Relaxed structures: F-43m BP(110) on F-43m AlP(110)

3 cells of BP(110) on 2 of AlP(110), with [1-1-2] along [001]; the film is strained by −1.5% and −1.5% in the plane and +0.6% along its normal. The learned potential PET-MAD placed the film on the substrate, for up to three pairs of terminations. DFT then relaxed up to 6 Å on each side of the interface, with the rest of the substrate held and the rest of the film rigid, and the same atoms of each slab alone.

The strained slab of F-43m BP(110) alone (42 B and 42 P atoms), relaxed in r2SCAN+rVV10:
84
Lattice="0 5.4636 0 -7.7267 0 0 0 0 34.56" pbc="T T F"
P -7.016 0.24 6.644
P -1.865 2.061 6.643
P -4.44 3.882 6.644
B -5.182 0.102 7.139
B -0.031 1.924 7.139
B -2.606 3.745 7.139
P -4.38 1.234 8.424
B -2.453 1.226 8.41
B -5.029 3.048 8.41
P -6.955 3.055 8.424
B -7.605 4.869 8.411
P -1.804 4.877 8.424
P -6.965 0.31 10.027
B -5.03 0.316 10.05
B -7.605 2.136 10.05
P -1.814 2.131 10.027
P -4.39 3.953 10.026
B -2.454 3.958 10.05
P -4.387 1.225 11.649
B -2.451 1.23 11.644
P -6.962 3.046 11.649
B -5.026 3.052 11.644
B -7.602 4.873 11.644
P -1.811 4.867 11.649
P -6.963 0.311 13.254
B -5.027 0.319 13.254
B -7.603 2.14 13.254
P -1.812 2.132 13.254
P -4.388 3.954 13.254
B -2.452 3.961 13.254
P -4.388 1.222 14.864
B -2.452 1.229 14.864
P -6.963 3.043 14.864
B -5.027 3.05 14.864
B -7.603 4.872 14.864
P -1.812 4.864 14.864
P -6.963 0.311 16.473
B -5.027 0.319 16.473
B -7.603 2.14 16.473
P -1.812 2.132 16.473
P -4.388 3.954 16.473
B -2.452 3.961 16.473
P -4.388 1.222 18.083
B -2.452 1.229 18.083
P -6.963 3.043 18.083
B -5.027 3.05 18.083
B -7.603 4.872 18.083
P -1.812 4.864 18.083
P -6.963 0.311 19.692
B -5.027 0.319 19.693
B -7.603 2.14 19.693
P -1.812 2.132 19.692
P -4.388 3.954 19.692
B -2.452 3.961 19.693
P -4.388 1.222 21.302
B -2.452 1.229 21.302
P -6.963 3.043 21.302
B -5.027 3.05 21.302
B -7.603 4.872 21.302
P -1.812 4.864 21.302
P -6.963 0.311 22.912
B -5.027 0.319 22.912
B -7.603 2.14 22.912
P -1.812 2.132 22.912
P -4.388 3.954 22.912
B -2.452 3.961 22.912
P -4.39 1.219 24.526
B -2.452 1.228 24.509
P -6.966 3.04 24.526
B -5.028 3.049 24.509
B -7.603 4.87 24.509
P -1.814 4.861 24.526
P -6.952 0.329 26.128
P -1.801 2.15 26.128
P -4.377 3.971 26.128
B -5.026 0.321 26.158
B -7.601 2.142 26.158
B -2.45 3.963 26.158
B -2.597 1.029 27.419
B -5.173 2.85 27.419
B -0.022 4.671 27.419
P -4.429 1.169 27.906
P -7.005 2.99 27.906
P -1.853 4.811 27.906
